Relaxed structures: I41/amd ZrSiO4(100) on Pnma Ca3AsN(110)

2 cells of ZrSiO4(100) on 1 of Ca3AsN(110), with [010] along [001]; the film is strained by +1.4% and −3.0% in the plane and +1.1% along its normal. The learned potential PET-MAD placed the film on the substrate, for up to three pairs of terminations. DFT then relaxed up to 6 Å on each side of the interface, with the rest of the substrate held and the rest of the film rigid, and the same atoms of each slab alone.

The interface (18 As, 54 Ca, 18 N, 96 O, 24 Si and 24 Zr atoms), relaxed in r2SCAN+rVV10:
234
Lattice="6.6993 0 0 0 11.616 0 0 0 60.48" pbc="T T F"
Ca 2.179 4.772 7.742
As 3.215 2.034 7.825
Ca 6.288 2.009 7.781
Ca 1.976 11.051 7.951
N 0.11 0.193 8.966
N 3.345 5.866 9.099
Ca 5.165 6.952 9.715
Ca 4.697 0.66 10.15
As 0.128 4.133 10.237
Ca 3.795 3.954 10.293
Ca 1.471 1.48 10.409
As 3.205 9.725 10.403
Ca 1.928 6.864 10.528
Ca 0.169 9.959 10.483
N 6.632 7.852 11.524
N 3.402 2.002 11.688
Ca 4.771 8.713 12.728
Ca 6.439 5.832 12.846
As 0.012 0.045 13.006
Ca 3.112 0.061 13.009
Ca 5.226 2.654 12.975
Ca 1.874 3.228 13.051
As 3.343 5.928 13.056
Ca 1.475 8.758 13.247
N 0 3.938 14.353
N 3.35 9.746 14.353
Ca 5.224 10.733 15.46
As 3.356 1.948 15.65
Ca 0.234 2.014 15.745
Ca 4.825 4.647 15.655
Ca 3.583 7.788 15.697
Ca 1.475 5.155 15.786
As 0.006 7.854 15.791
Ca 1.874 10.685 15.981
N 0 0.056 17.088
N 3.35 5.864 17.088
Ca 4.825 1.043 18.194
As 6.693 3.874 18.385
Ca 5.224 6.574 18.39
Ca 6.466 9.715 18.431
Ca 3.116 3.94 18.479
Ca 1.874 7.081 18.52
As 3.343 9.781 18.525
Ca 1.475 0.996 18.716
N 3.35 1.983 19.823
N 0 7.791 19.823
Ca 5.224 2.97 20.929
As 3.356 5.801 21.12
Ca 4.825 8.501 21.125
Ca 3.583 0.025 21.166
Ca 0.234 5.867 21.214
As 0.006 0.092 21.26
Ca 1.475 9.008 21.255
Ca 1.874 2.922 21.451
N 0 3.909 22.557
N 3.35 9.717 22.557
Ca 4.825 4.897 23.664
Ca 6.466 1.952 23.9
As 6.693 7.727 23.854
Ca 3.116 7.794 23.948
Ca 5.224 10.427 23.859
As 3.343 2.018 23.994
Ca 1.874 10.934 23.99
Ca 1.475 4.849 24.185
N 0 0.028 25.292
N 3.35 5.836 25.292
Ca 5.224 6.823 26.398
As 3.359 9.615 26.504
Ca 1.463 1.251 26.643
Ca 4.823 0.689 26.669
Ca 3.571 3.855 26.675
As 6.661 3.907 26.654
Ca 0.279 9.725 26.73
Ca 1.91 6.823 26.924
N 3.262 1.919 28.058
N 0.021 7.737 28.102
Ca 6.384 5.642 29.077
Ca 4.83 8.856 29.068
As 6.516 11.508 29.193
Ca 1.667 3.033 29.363
Ca 2.77 11.566 29.41
Ca 5.096 2.472 29.521
As 3.202 5.776 29.47
Ca 1.611 8.515 29.905
N 3.399 9.723 30.568
N 6.511 4.034 30.655
As 3.241 2.126 31.945
Ca 4.732 4.712 31.86
Ca 4.674 10.947 31.877
Ca 1.398 4.49 32.101
O 3.118 11.149 33.644
O 6.301 4.631 33.67
O 3.051 5.474 33.675
O 6.247 10.375 33.664
Zr 3.007 1.438 34.496
O 0.852 1.036 34.687
O 1.732 3.357 34.75
O 0.851 6.825 34.724
O 5.152 1.032 34.802
Si 6.334 5.75 34.84
O 5.127 6.835 34.791
O 1.772 9.039 34.783
Si 6.356 11.551 34.779
O 4.247 3.328 34.941
Si 3.006 4.356 34.87
O 4.194 9.021 34.889
Si 2.99 10.134 34.862
Zr 6.326 2.859 34.984
Zr 2.987 7.218 34.973
Zr 6.337 8.711 34.962
O 6.361 4.785 36.136
O 2.949 5.377 36.133
O 6.389 10.585 36.1
O 2.931 11.104 36.135
O 2.951 1.832 36.951
O 6.357 2.482 36.998
O 2.954 7.641 37.002
O 6.338 8.282 36.987
Zr 2.968 0.009 38.152
O 0.85 0.389 38.24
O 5.095 0.396 38.208
Si 6.326 1.429 38.233
Si 2.971 2.868 38.178
O 1.744 3.937 38.219
O 4.207 3.929 38.204
Zr 6.326 4.351 38.236
Zr 2.969 5.776 38.244
O 0.855 6.205 38.235
O 5.086 6.209 38.217
Si 6.323 7.242 38.233
Si 2.971 8.715 38.227
O 1.728 9.733 38.225
O 4.22 9.729 38.203
Zr 6.327 10.168 38.228
O 2.968 1.855 39.444
O 6.328 2.489 39.443
O 2.968 7.663 39.444
O 6.328 8.297 39.443
O 6.321 4.757 40.321
O 2.972 5.393 40.32
O 6.321 10.565 40.321
O 2.972 11.201 40.32
O 5.093 1.037 41.55
O 4.202 3.307 41.548
O 5.093 6.845 41.55
O 4.202 9.115 41.548
O 0.857 1.038 41.553
Zr 2.973 1.445 41.552
Zr 6.32 2.896 41.552
O 1.739 3.303 41.554
Si 2.971 4.348 41.551
Si 6.324 5.803 41.551
O 0.857 6.846 41.553
Zr 2.973 7.253 41.552
Zr 6.32 8.704 41.552
O 1.739 9.111 41.554
Si 2.971 10.156 41.551
Si 6.324 11.611 41.551
O 6.317 4.759 42.783
O 2.978 5.393 42.781
O 6.317 10.567 42.783
O 2.978 11.201 42.781
O 2.971 1.853 43.659
O 6.321 2.489 43.659
O 2.971 7.661 43.659
O 6.321 8.297 43.659
O 0.853 0.403 44.886
O 5.088 0.399 44.893
Si 6.32 1.444 44.889
Si 2.974 2.898 44.889
O 1.743 3.941 44.888
O 4.206 3.942 44.891
Zr 6.323 4.349 44.89
Zr 2.971 5.8 44.89
O 0.853 6.211 44.886
O 5.088 6.207 44.893
Si 6.32 7.252 44.889
Si 2.974 8.707 44.889
O 1.743 9.749 44.888
O 4.206 9.75 44.891
Zr 6.323 10.157 44.89
Zr 2.971 11.608 44.89
O 2.968 1.855 46.121
O 6.328 2.489 46.12
O 2.968 7.663 46.121
O 6.328 8.297 46.12
O 6.321 4.757 46.997
O 2.972 5.393 46.997
O 6.321 10.565 46.997
O 2.972 11.201 46.997
O 0.857 1.029 48.221
O 5.086 1.03 48.22
Zr 2.971 1.461 48.23
Zr 6.322 2.88 48.229
O 1.737 3.314 48.223
O 4.207 3.313 48.218
Si 2.973 4.351 48.222
Si 6.321 5.8 48.222
O 0.857 6.837 48.221
O 5.086 6.838 48.22
Zr 2.971 7.269 48.23
Zr 6.322 8.688 48.229
O 1.737 9.122 48.223
O 4.207 9.121 48.218
Si 2.973 10.159 48.222
Si 6.321 11.608 48.222
O 6.321 4.741 49.449
O 2.971 5.41 49.448
O 6.321 10.549 49.449
O 2.971 11.218 49.448
O 2.974 1.908 50.318
O 6.319 2.431 50.317
O 2.974 7.716 50.318
O 6.319 8.239 50.317
Zr 2.972 0.035 51.505
Zr 6.321 4.301 51.504
Zr 2.972 5.843 51.505
Zr 6.321 10.109 51.504
O 0.825 0.374 51.682
O 5.119 0.373 51.686
Si 6.322 1.483 51.672
Si 2.971 2.854 51.674
O 1.77 3.965 51.686
O 4.174 3.965 51.688
O 0.825 6.182 51.682
O 5.119 6.181 51.686
Si 6.322 7.291 51.672
Si 2.971 8.662 51.674
O 1.77 9.773 51.686
O 4.174 9.773 51.688
O 6.322 2.672 52.75
O 6.322 8.48 52.75
O 2.972 1.665 52.751
O 2.972 7.473 52.751

The strained slab of I41/amd ZrSiO4(100) alone (96 O, 24 Si and 24 Zr atoms), relaxed in r2SCAN+rVV10:
144
Lattice="6.6993 0 0 0 11.616 0 0 0 33.6" pbc="T T F"
O 6.288 4.537 7.274
O 2.937 5.551 7.275
O 6.288 10.345 7.274
O 2.937 11.359 7.275
O 0.788 1.034 8.338
O 5.087 1.035 8.336
O 1.738 3.246 8.338
O 4.138 3.246 8.338
Si 2.938 4.358 8.349
Si 6.287 5.731 8.349
O 0.788 6.842 8.338
O 5.087 6.843 8.337
O 1.738 9.054 8.338
O 4.138 9.054 8.338
Si 2.938 10.166 8.349
Si 6.287 11.539 8.349
Zr 2.938 1.373 8.514
Zr 6.287 2.907 8.514
Zr 2.938 7.181 8.514
Zr 6.287 8.715 8.514
O 6.287 4.785 9.701
O 2.938 5.304 9.701
O 6.287 10.593 9.701
O 2.938 11.112 9.701
O 2.938 1.803 10.573
O 6.287 2.478 10.572
O 2.938 7.611 10.573
O 6.287 8.286 10.572
O 0.823 0.378 11.796
O 5.052 0.379 11.799
Si 6.288 1.416 11.797
Si 2.937 2.865 11.798
O 1.703 3.904 11.796
O 4.173 3.902 11.799
Zr 6.287 4.335 11.791
Zr 2.938 5.755 11.792
O 0.823 6.186 11.796
O 5.052 6.187 11.799
Si 6.288 7.224 11.797
Si 2.937 8.673 11.798
O 1.703 9.712 11.796
O 4.173 9.71 11.799
Zr 6.287 10.143 11.791
Zr 2.938 11.563 11.792
O 2.933 1.824 13.024
O 6.293 2.458 13.023
O 2.933 7.632 13.024
O 6.293 8.266 13.023
O 6.286 4.726 13.9
O 2.937 5.363 13.9
O 6.286 10.534 13.9
O 2.937 11.171 13.9
O 0.822 1.008 15.133
O 5.058 1.006 15.13
Zr 2.938 1.414 15.131
Zr 6.285 2.866 15.131
O 1.704 3.273 15.134
O 4.167 3.277 15.128
Si 2.936 4.317 15.13
Si 6.289 5.772 15.131
O 0.822 6.816 15.133
O 5.058 6.814 15.13
Zr 2.938 7.222 15.131
Zr 6.285 8.674 15.131
O 1.704 9.081 15.134
O 4.167 9.085 15.128
Si 2.936 10.125 15.13
Si 6.289 11.58 15.131
O 6.282 4.728 16.362
O 2.943 5.362 16.361
O 6.282 10.536 16.362
O 2.943 11.17 16.361
O 2.936 1.823 17.239
O 6.286 2.459 17.238
O 2.936 7.63 17.239
O 6.286 8.267 17.238
O 0.818 0.373 18.466
O 5.053 0.369 18.473
Si 6.285 1.413 18.469
Si 2.939 2.868 18.469
O 1.708 3.91 18.468
O 4.171 3.912 18.471
Zr 6.288 4.318 18.47
Zr 2.936 5.77 18.47
O 0.818 6.181 18.466
O 5.053 6.177 18.473
Si 6.285 7.221 18.469
Si 2.939 8.676 18.469
O 1.708 9.718 18.468
O 4.171 9.72 18.471
Zr 6.288 10.126 18.47
Zr 2.936 11.578 18.47
O 2.933 1.824 19.701
O 6.293 2.458 19.7
O 2.933 7.632 19.701
O 6.293 8.266 19.7
O 6.286 4.726 20.577
O 2.937 5.363 20.577
O 6.286 10.534 20.577
O 2.937 11.171 20.577
O 0.822 0.998 21.801
O 5.051 0.999 21.799
Zr 2.936 1.431 21.81
Zr 6.287 2.85 21.809
O 1.702 3.284 21.803
O 4.173 3.282 21.798
Si 2.938 4.32 21.802
Si 6.286 5.769 21.802
O 0.822 6.806 21.801
O 5.051 6.807 21.799
Zr 2.936 7.239 21.81
Zr 6.287 8.658 21.809
O 1.702 9.091 21.803
O 4.173 9.09 21.798
Si 2.938 10.128 21.802
Si 6.286 11.577 21.802
O 6.286 4.71 23.029
O 2.936 5.379 23.028
O 6.286 10.518 23.029
O 2.936 11.187 23.028
O 2.939 1.878 23.898
O 6.284 2.401 23.897
O 2.939 7.686 23.898
O 6.284 8.209 23.897
Zr 2.937 0.004 25.085
Zr 6.286 4.27 25.084
Zr 2.937 5.812 25.085
Zr 6.286 10.078 25.084
O 0.79 0.343 25.262
O 5.084 0.343 25.265
Si 6.287 1.452 25.252
Si 2.937 2.823 25.254
O 1.735 3.934 25.266
O 4.139 3.935 25.268
O 0.79 6.151 25.262
O 5.084 6.151 25.265
Si 6.287 7.261 25.252
Si 2.937 8.631 25.254
O 1.735 9.742 25.266
O 4.139 9.743 25.268
O 2.937 1.635 26.33
O 6.287 2.641 26.33
O 2.937 7.443 26.33
O 6.287 8.449 26.33

The interface (18 As, 54 Ca, 18 N, 96 O, 24 Si and 24 Zr atoms), relaxed in r2SCAN+rVV10:
234
Lattice="6.6993 0 0 0 11.616 0 0 0 60.48" pbc="T T F"
Ca 2.893 4.901 7.53
As 3.323 2.11 8.001
Ca 6.506 2.101 8.082
Ca 4.428 11.029 8.164
N 6.348 0.128 9.099
N 3.537 5.907 9.26
Ca 5.571 6.505 9.929
Ca 1.729 1.141 10.434
Ca 0.223 9.886 10.445
Ca 3.531 3.939 10.523
As 0.072 3.805 10.666
Ca 2.235 7.081 10.669
As 3.271 9.95 10.663
Ca 5.044 0.949 10.814
N 0.052 7.795 11.628
N 3.346 2.026 11.96
Ca 4.846 8.756 12.88
Ca 6.551 5.821 13.05
As 0.003 11.6 13.219
Ca 3.079 0.074 13.268
Ca 5.183 2.758 13.262
Ca 1.874 3.228 13.268
As 3.343 5.928 13.273
Ca 1.475 8.758 13.463
N 0 3.938 14.57
N 3.35 9.746 14.57
Ca 5.224 10.733 15.676
As 3.356 1.948 15.867
Ca 4.825 4.647 15.872
Ca 3.583 7.788 15.913
Ca 0.234 2.014 15.961
Ca 1.475 5.155 16.002
As 0.006 7.854 16.007
Ca 1.874 10.685 16.198
N 0 0.056 17.304
N 3.35 5.864 17.304
Ca 4.825 1.043 18.411
As 6.693 3.874 18.601
Ca 5.224 6.574 18.606
Ca 6.466 9.715 18.648
Ca 3.116 3.94 18.695
Ca 1.874 7.081 18.737
As 3.343 9.781 18.742
Ca 1.475 0.996 18.932
N 3.35 1.983 20.039
N 0 7.791 20.039
Ca 5.224 2.97 21.145
As 3.356 5.801 21.336
Ca 4.825 8.501 21.341
Ca 3.583 0.025 21.382
Ca 0.234 5.867 21.43
As 0.006 0.092 21.476
Ca 1.475 9.008 21.472
Ca 1.874 2.922 21.667
N 0 3.909 22.773
N 3.35 9.717 22.773
Ca 4.825 4.897 23.88
Ca 6.466 1.952 24.117
As 6.693 7.727 24.071
Ca 5.224 10.427 24.075
As 3.343 2.018 24.211
Ca 3.116 7.794 24.165
Ca 1.874 10.934 24.206
Ca 1.475 4.849 24.402
N 0 0.028 25.508
N 3.35 5.836 25.508
Ca 5.224 6.823 26.615
Ca 1.591 1.23 26.745
As 3.343 9.691 26.741
Ca 3.655 3.889 26.813
As 6.656 3.941 26.84
Ca 4.938 0.798 26.917
Ca 0.218 9.732 26.975
Ca 1.852 6.793 27.15
N 3.319 1.953 28.203
N 6.672 7.71 28.393
Ca 1.65 3.21 29.205
Ca 4.682 8.707 29.307
Ca 6.299 5.651 29.546
As 3.28 5.787 29.513
As 6.519 11.536 29.516
Ca 2.941 11.582 29.462
Ca 4.898 2.809 29.863
Ca 1.452 8.689 30.109
N 3.314 9.745 30.74
N 0.194 3.661 30.875
Ca 0.495 1.585 31.827
Ca 1.852 4.749 32.014
Ca 4.49 10.879 32.167
As 3.362 2.08 32.285
O 6.604 5.768 33.848
O 6.441 11.582 33.819
O 3.14 4.928 33.871
O 3.167 10.615 33.998
Zr 3.166 3.022 34.849
O 0.982 3.427 34.817
O 5.315 9.273 34.828
Si 6.507 4.565 34.935
O 1.014 9.278 34.898
Si 6.516 10.389 34.935
O 5.288 3.482 35.009
O 1.975 7.087 35.035
Si 3.111 0.144 35.135
Si 3.174 5.966 35.082
O 4.395 7.054 35.063
O 1.859 1.166 35.17
Zr 6.444 1.617 35.237
Zr 6.528 7.402 35.151
Zr 3.163 8.906 35.187
O 4.368 1.166 35.253
O 3.136 4.971 36.344
O 6.541 5.501 36.288
O 6.489 11.277 36.302
O 3.11 10.709 36.394
O 6.512 1.984 37.235
O 3.125 2.657 37.185
O 6.497 7.809 37.191
O 3.159 8.444 37.219
Zr 6.496 0.109 38.434
O 1.909 0.541 38.441
O 4.378 0.543 38.424
Si 3.142 1.598 38.4
O 1.022 4.082 38.448
O 5.268 4.079 38.428
Zr 3.144 4.47 38.386
Zr 6.497 5.918 38.424
O 1.903 6.357 38.43
O 4.392 6.35 38.426
Si 3.15 7.374 38.44
Si 6.494 8.841 38.444
O 1.028 9.876 38.443
O 5.262 9.88 38.438
Si 6.495 3.044 38.461
Zr 3.144 10.306 38.462
O 6.489 1.982 39.661
O 3.15 2.616 39.66
O 6.489 7.79 39.661
O 3.15 8.424 39.66
O 3.143 4.884 40.537
O 6.493 5.52 40.537
O 3.143 10.692 40.537
O 6.493 11.328 40.537
Si 3.146 0.122 41.768
O 1.915 1.164 41.766
O 4.378 1.165 41.769
Zr 6.495 1.572 41.768
Zr 3.142 3.023 41.768
O 1.024 3.434 41.765
O 5.26 3.43 41.771
Si 6.492 4.475 41.767
Si 3.146 5.929 41.768
O 1.915 6.972 41.766
O 4.378 6.973 41.769
Zr 6.495 7.38 41.768
Zr 3.142 8.831 41.768
O 1.024 9.242 41.765
O 5.26 9.238 41.771
Si 6.492 10.283 41.767
O 3.139 4.886 42.999
O 6.5 5.52 42.998
O 3.139 10.694 42.999
O 6.5 11.328 42.998
O 6.493 1.98 43.875
O 3.144 2.616 43.875
O 6.493 7.788 43.875
O 3.144 8.424 43.875
Zr 6.492 0.119 45.106
O 1.91 0.526 45.109
O 4.374 0.53 45.103
Si 3.142 1.571 45.105
Si 6.496 3.026 45.106
O 1.028 4.069 45.108
O 5.264 4.068 45.105
Zr 3.145 4.476 45.106
Zr 6.492 5.927 45.106
O 1.91 6.334 45.109
O 4.374 6.338 45.103
Si 3.142 7.379 45.105
Si 6.496 8.834 45.106
O 1.028 9.877 45.108
O 5.264 9.876 45.105
Zr 3.145 10.284 45.106
O 6.489 1.982 46.337
O 3.15 2.616 46.336
O 6.489 7.79 46.337
O 3.15 8.424 46.336
O 3.143 4.884 47.214
O 6.493 5.52 47.214
O 3.143 10.692 47.214
O 6.493 11.328 47.214
Si 3.143 0.119 48.439
O 1.908 1.157 48.436
O 4.378 1.156 48.438
Zr 6.493 1.588 48.447
Zr 3.144 3.007 48.445
O 1.03 3.44 48.435
O 5.258 3.441 48.439
Si 6.494 4.478 48.438
Si 3.143 5.927 48.439
O 1.908 6.965 48.436
O 4.378 6.964 48.438
Zr 6.493 7.396 48.447
Zr 3.144 8.815 48.445
O 1.03 9.248 48.435
O 5.258 9.249 48.439
Si 6.494 10.286 48.438
O 3.143 4.868 49.666
O 6.492 5.537 49.665
O 3.143 10.676 49.666
O 6.492 11.345 49.665
O 6.496 2.035 50.535
O 3.141 2.558 50.534
O 6.496 7.843 50.535
O 3.141 8.366 50.534
Zr 6.493 0.162 51.721
Zr 3.143 4.428 51.721
Zr 6.493 5.97 51.721
Zr 3.143 10.236 51.721
O 1.941 0.5 51.902
O 4.346 0.501 51.898
Si 3.144 1.61 51.888
Si 6.493 2.981 51.89
O 0.996 4.092 51.905
O 5.291 4.092 51.903
O 1.941 6.308 51.902
O 4.346 6.309 51.898
Si 3.144 7.418 51.888
Si 6.493 8.789 51.89
O 0.996 9.9 51.905
O 5.291 9.9 51.903
O 6.493 1.792 52.967
O 3.144 2.799 52.966
O 6.493 7.6 52.967
O 3.144 8.607 52.966
